Relaxed point defects in CuKS4Ir2 (P-3m1)

Each is one defect in a periodic cell, named by the atoms that it adds and removes. Nearby atoms may have rearranged, and its site needn't be the most stable one. Unless it was free, the lattice is the bulk crystal's, which may come from another functional.

Ir in place of one S atom (Cu7Ir15K7S27, charge -2, atomic moments summing to 0.8 μB), loosely relaxed in r2SCAN:
56
Lattice="7.3015 6.3233 0 -1.8254 9.485 0 0 0 13.3423" pbc="T T T"
Cu 1.319 2.274 0.041
Cu 5.951 8.686 0.015
Cu 4.113 13.542 0.04
Cu 4.673 6.325 0.054
Cu -0.608 7.27 0.102
Cu 0.757 9.537 0.05
Ir -1.742 9.464 2.029
S 1.842 3.116 2.063
S 0.006 6.32 2.063
S 3.693 6.307 2.076
S 5.524 9.41 2.067
S 1.813 9.472 2.055
S 3.685 12.653 2.052
Ir 0.025 4.168 3.218
Ir 3.691 4.202 3.214
Ir 1.837 7.372 3.219
Ir 3.682 10.509 3.183
Ir 5.466 7.35 3.282
Ir 0.063 10.55 3.281
Ir 5.492 13.638 3.287
S 1.849 5.251 4.348
S 0.015 2.087 4.399
S 5.501 5.233 4.394
S 0.025 8.418 4.4
S 3.622 8.464 4.417
S 5.498 11.491 4.416
S 1.935 11.606 4.421
K 1.812 3.174 6.595
K 0.04 6.325 6.6
K 3.644 6.291 6.596
K 1.856 9.457 6.716
K 5.502 9.516 6.721
K 3.631 12.637 6.726
K 5.471 15.797 6.681
S 5.384 7.424 8.861
S 0.045 10.583 8.862
S 5.476 13.629 8.873
S 3.526 4.202 8.999
S 0.006 4.331 9.01
S 1.871 7.332 9.014
S 3.639 10.552 9.044
Ir -0.018 2.14 9.974
Ir 5.446 5.273 9.966
Ir -0.003 8.442 10.001
Ir 1.805 5.29 10.247
Ir 3.653 8.43 10.173
Ir 1.778 11.595 10.163
Ir 5.466 11.637 10.186
S 7.27 6.342 10.959
S 1.737 3.083 11.307
S 3.769 6.322 11.309
S 5.537 9.429 11.283
S 1.723 9.485 11.313
S 3.657 12.766 11.293
S -0.068 6.467 11.352
Cu 7.264 6.358 13.074

Ir in place of one S atom (Cu7Ir15K7S27, charge -4, atomic moments summing to 0.8 μB), loosely relaxed in r2SCAN:
56
Lattice="7.3015 6.3233 0 -1.8254 9.485 0 0 0 13.3423" pbc="T T T"
Cu 1.249 2.212 0.06
Cu 4.734 6.311 0.079
Cu -0.612 7.342 0.126
Cu 6.009 8.583 0.051
Cu 0.689 9.512 0.079
Cu 4.148 13.613 0.064
Ir -1.727 9.481 1.986
S 1.856 3.135 2.068
S -0.001 6.316 2.077
S 3.672 6.319 2.086
S 5.498 9.427 2.083
S 1.83 9.484 2.07
S 3.68 12.643 2.07
Ir 0.023 4.174 3.237
Ir 3.686 4.213 3.238
Ir 1.829 7.376 3.243
Ir 3.677 10.522 3.226
Ir 5.456 7.357 3.286
Ir 0.067 10.562 3.282
Ir 5.484 13.643 3.29
S 0.013 2.07 4.398
S 1.843 5.258 4.367
S 5.515 5.253 4.4
S 0.002 8.441 4.408
S 3.615 8.457 4.457
S 5.511 11.506 4.453
S 1.924 11.628 4.465
K 1.79 3.171 6.583
K 0.052 6.343 6.592
K 3.656 6.278 6.585
K 1.844 9.478 6.695
K 5.5 9.492 6.689
K 3.659 12.649 6.699
K 5.463 15.796 6.68
S 5.388 7.417 8.849
S 0.035 10.576 8.841
S 5.483 13.63 8.858
S 3.534 4.188 8.965
S -0.003 4.321 8.984
S 1.879 7.336 8.986
S 3.646 10.544 9.021
Ir -0.017 2.134 9.966
Ir 5.448 5.266 9.951
Ir 0 8.438 9.989
Ir 1.784 11.588 10.137
Ir 1.808 5.286 10.206
Ir 3.658 8.427 10.158
Ir 5.47 11.631 10.169
S 7.274 6.335 10.946
S 1.743 3.086 11.298
S 3.76 6.307 11.305
S -0.052 6.455 11.344
S 5.539 9.431 11.299
S 1.735 9.483 11.308
S 3.649 12.75 11.289
Cu 7.251 6.352 13.048

Ir in place of one K atom (Cu7Ir15K6S28, charge +2), loosely relaxed in r2SCAN:
56
Lattice="7.3015 6.3233 0 -1.8254 9.485 0 0 0 13.3423" pbc="T T T"
Cu 1.843 3.196 -0.001
Cu 1.855 9.506 0
Cu 5.42 9.583 0
S 5.474 15.803 2.014
S 1.8 3.184 2.118
S 0.009 6.305 2.115
S 3.622 6.313 2.108
S 1.85 9.479 2.126
S 5.435 9.528 2.125
S 3.622 12.597 2.12
Ir 5.479 7.364 3.208
Ir -0.02 10.517 3.244
Ir 5.46 13.717 3.226
Ir 3.586 4.183 3.284
Ir -0.025 4.27 3.285
Ir 1.862 7.34 3.286
Ir 3.634 10.539 3.294
S -0.002 2.149 4.341
S 5.437 5.243 4.296
S 0.03 8.411 4.338
S 3.672 8.412 4.427
S 1.801 11.583 4.433
S 5.462 11.62 4.434
S 1.816 5.264 4.458
Ir 7.282 6.315 5.005
K 1.768 3.069 6.781
K 3.772 6.308 6.775
K -0.048 6.421 6.78
K 5.519 9.4 6.765
K 1.729 9.493 6.76
K 3.705 12.736 6.764
S 3.652 10.54 8.939
S 0.004 4.231 8.959
S 3.649 4.208 8.965
S 1.848 7.376 8.955
S 5.515 7.367 8.967
S -0.022 10.519 8.968
S 5.477 13.744 8.963
Ir 0.009 2.117 10.104
Ir 1.834 5.277 10.103
Ir 5.484 5.278 10.109
Ir 0.011 8.431 10.102
Ir 3.675 8.433 10.093
Ir 1.822 11.582 10.095
Ir 5.477 11.614 10.081
S 1.84 3.174 11.219
S 0.005 6.323 11.217
S 3.657 6.338 11.221
S -1.809 9.493 11.181
S 1.842 9.489 11.219
S 5.482 9.511 11.218
S 3.66 12.645 11.214
Cu 0.007 6.248 13.34
Cu 3.58 6.358 13.339
Cu -1.754 9.462 13.27
Cu 3.707 12.552 13.337

Ir in place of one K atom (Cu7Ir15K6S28, charge +1, atomic moments summing to 0.9 μB), loosely relaxed in r2SCAN:
56
Lattice="7.3015 6.3233 0 -1.8254 9.485 0 0 0 13.3423" pbc="T T T"
Cu 1.861 3.185 0.002
S -1.82 9.477 2.042
S 1.807 3.178 2.125
S 0.002 6.31 2.114
S 3.621 6.304 2.108
S 1.836 9.484 2.126
S 5.435 9.529 2.118
S 3.616 12.602 2.126
Ir 5.466 7.369 3.189
Ir 5.454 13.705 3.229
Ir 3.592 4.188 3.292
Ir -0.034 4.26 3.277
Ir 1.842 7.343 3.261
Ir -0.016 10.52 3.272
Ir 3.631 10.536 3.288
S -0.007 2.147 4.347
S 5.459 5.263 4.314
S 1.808 5.268 4.45
S 0.048 8.403 4.379
S 3.661 8.406 4.41
S 1.809 11.587 4.445
S 5.456 11.612 4.431
Ir 7.291 6.333 5.082
K 1.768 3.069 6.767
K 3.771 6.309 6.761
K -0.052 6.415 6.779
K 5.514 9.392 6.757
K 1.731 9.493 6.761
K 3.709 12.743 6.753
S 0.004 4.225 8.947
S 1.846 7.373 8.944
S 3.654 10.542 8.926
S 3.651 4.21 8.954
S 5.517 7.362 8.959
S -0.027 10.518 8.956
S 5.477 13.746 8.953
Ir 0.011 2.114 10.107
Ir 1.836 5.274 10.098
Ir 5.485 5.275 10.112
Ir 0.01 8.429 10.101
Ir 3.677 8.429 10.085
Ir 1.821 11.582 10.087
Ir 5.479 11.613 10.078
S 1.845 3.17 11.219
S 0.009 6.318 11.213
S 3.657 6.337 11.218
S -1.803 9.492 11.195
S 1.847 9.489 11.212
S 5.482 9.508 11.212
S 3.661 12.638 11.212
Cu 0.006 6.255 13.337
Cu 3.589 6.341 13.336
Cu -1.729 9.486 13.291
Cu 1.842 9.529 13.339
Cu 5.409 9.597 13.336
Cu 3.681 12.55 13.339

One K vacancy (Cu16Ir32K15S64, charge -1), relaxed in r2SCAN:
127
Lattice="0 0 13.3423 14.603 0 0 7.3015 12.6466 0" pbc="T T T"
Cu -0.001 0 0
Cu 3.673 0.001 0
Cu 7.301 0 0
Cu 12.765 3.18 -0.001
Cu 16.437 3.183 -0.001
Cu 3.65 6.324 -0.001
Cu 10.952 6.324 -0.001
Cu 14.604 6.346 0.009
Cu 5.465 9.465 -0.001
Cu 9.139 9.466 0
Cu 12.795 9.475 0.009
Cu 16.409 9.473 0.009
Cu 18.231 12.645 0
S -0.001 0 2.118
S 5.477 3.163 2.122
S 9.124 3.162 2.122
S 12.778 3.171 2.125
S 16.425 3.171 2.125
S 7.3 6.321 2.123
S 10.955 6.325 2.134
S 14.602 6.333 2.145
S 18.249 6.326 2.134
S 9.135 9.482 2.126
S 12.785 9.48 2.145
S 16.419 9.48 2.145
S 20.069 9.482 2.126
S 10.958 12.64 2.126
S 14.602 12.643 2.134
S 18.246 12.64 2.126
Ir 1.822 1.051 3.231
Ir 12.776 1.051 3.231
Ir 7.299 4.213 3.25
Ir 7.298 10.537 3.231
Ir 5.472 1.053 3.252
Ir 9.126 1.053 3.252
Ir 3.648 4.212 3.251
Ir 10.949 4.211 3.252
Ir 14.6 4.203 3.258
Ir 5.475 7.376 3.252
Ir 9.123 7.375 3.251
Ir 12.771 7.373 3.275
Ir 16.43 7.372 3.275
Ir 10.942 10.542 3.258
Ir 14.601 10.542 3.275
Ir 18.26 10.542 3.259
S 3.644 2.104 4.398
S 7.299 2.109 4.407
S 10.953 2.103 4.398
S 14.6 2.071 4.386
S 12.771 5.249 4.422
S 16.429 5.249 4.423
S 5.476 5.265 4.407
S 9.121 5.265 4.407
S 7.299 8.432 4.398
S 10.932 8.435 4.422
S 14.6 8.429 4.429
S 18.268 8.435 4.423
S 9.094 11.607 4.386
S 12.762 11.602 4.423
S 16.44 11.602 4.423
S 20.106 11.608 4.387
K 3.494 0 6.67
K 7.301 0 6.67
K 11.108 0 6.672
K 1.746 3.026 6.671
K 12.855 3.026 6.67
K 5.453 3.149 6.665
K 9.149 3.148 6.665
K 3.65 6.323 6.67
K 10.952 6.324 6.67
K 14.602 6.297 6.676
K 7.302 6.35 6.665
K 12.755 9.499 6.676
K 16.451 9.498 6.676
K 5.555 9.621 6.671
K 9.049 9.62 6.671
S 5.465 1.044 8.918
S 9.143 1.045 8.919
S 3.636 4.212 8.919
S 7.304 4.218 8.912
S 10.972 4.212 8.919
S 14.605 4.214 8.944
S 5.475 7.397 8.919
S 9.133 7.398 8.919
S 12.783 7.382 8.934
S 16.428 7.382 8.934
S 10.951 10.543 8.943
S 14.606 10.538 8.934
S 18.26 10.543 8.944
S 1.798 1.039 8.954
S 12.81 1.039 8.955
S 7.304 10.575 8.955
Ir 3.644 2.105 10.083
Ir 7.303 2.105 10.066
Ir 10.962 2.105 10.084
Ir 14.605 2.109 10.11
Ir 5.475 5.274 10.066
Ir 9.133 5.274 10.066
Ir 12.781 5.271 10.09
Ir 16.429 5.271 10.089
Ir 7.304 8.443 10.084
Ir 10.955 8.436 10.09
Ir 14.605 8.434 10.092
Ir 18.256 8.435 10.09
Ir 9.128 11.595 10.11
Ir 12.778 11.594 10.089
Ir 16.432 11.594 10.09
Ir 20.082 11.596 10.11
S 0.001 0 11.223
S 3.659 0.007 11.216
S 7.302 0.004 11.207
S 10.946 0.006 11.216
S 1.835 3.165 11.215
S 5.485 3.167 11.196
S 9.119 3.167 11.196
S 12.769 3.165 11.215
S 3.655 6.321 11.207
S 7.302 6.313 11.197
S 10.949 6.322 11.207
S 14.604 6.326 11.219
S 5.479 9.476 11.216
S 9.126 9.476 11.216
S 12.78 9.484 11.22
S 16.427 9.484 11.22
Cu 5.495 3.173 13.332
Cu 9.108 3.172 13.332
Cu 7.301 6.3 13.333
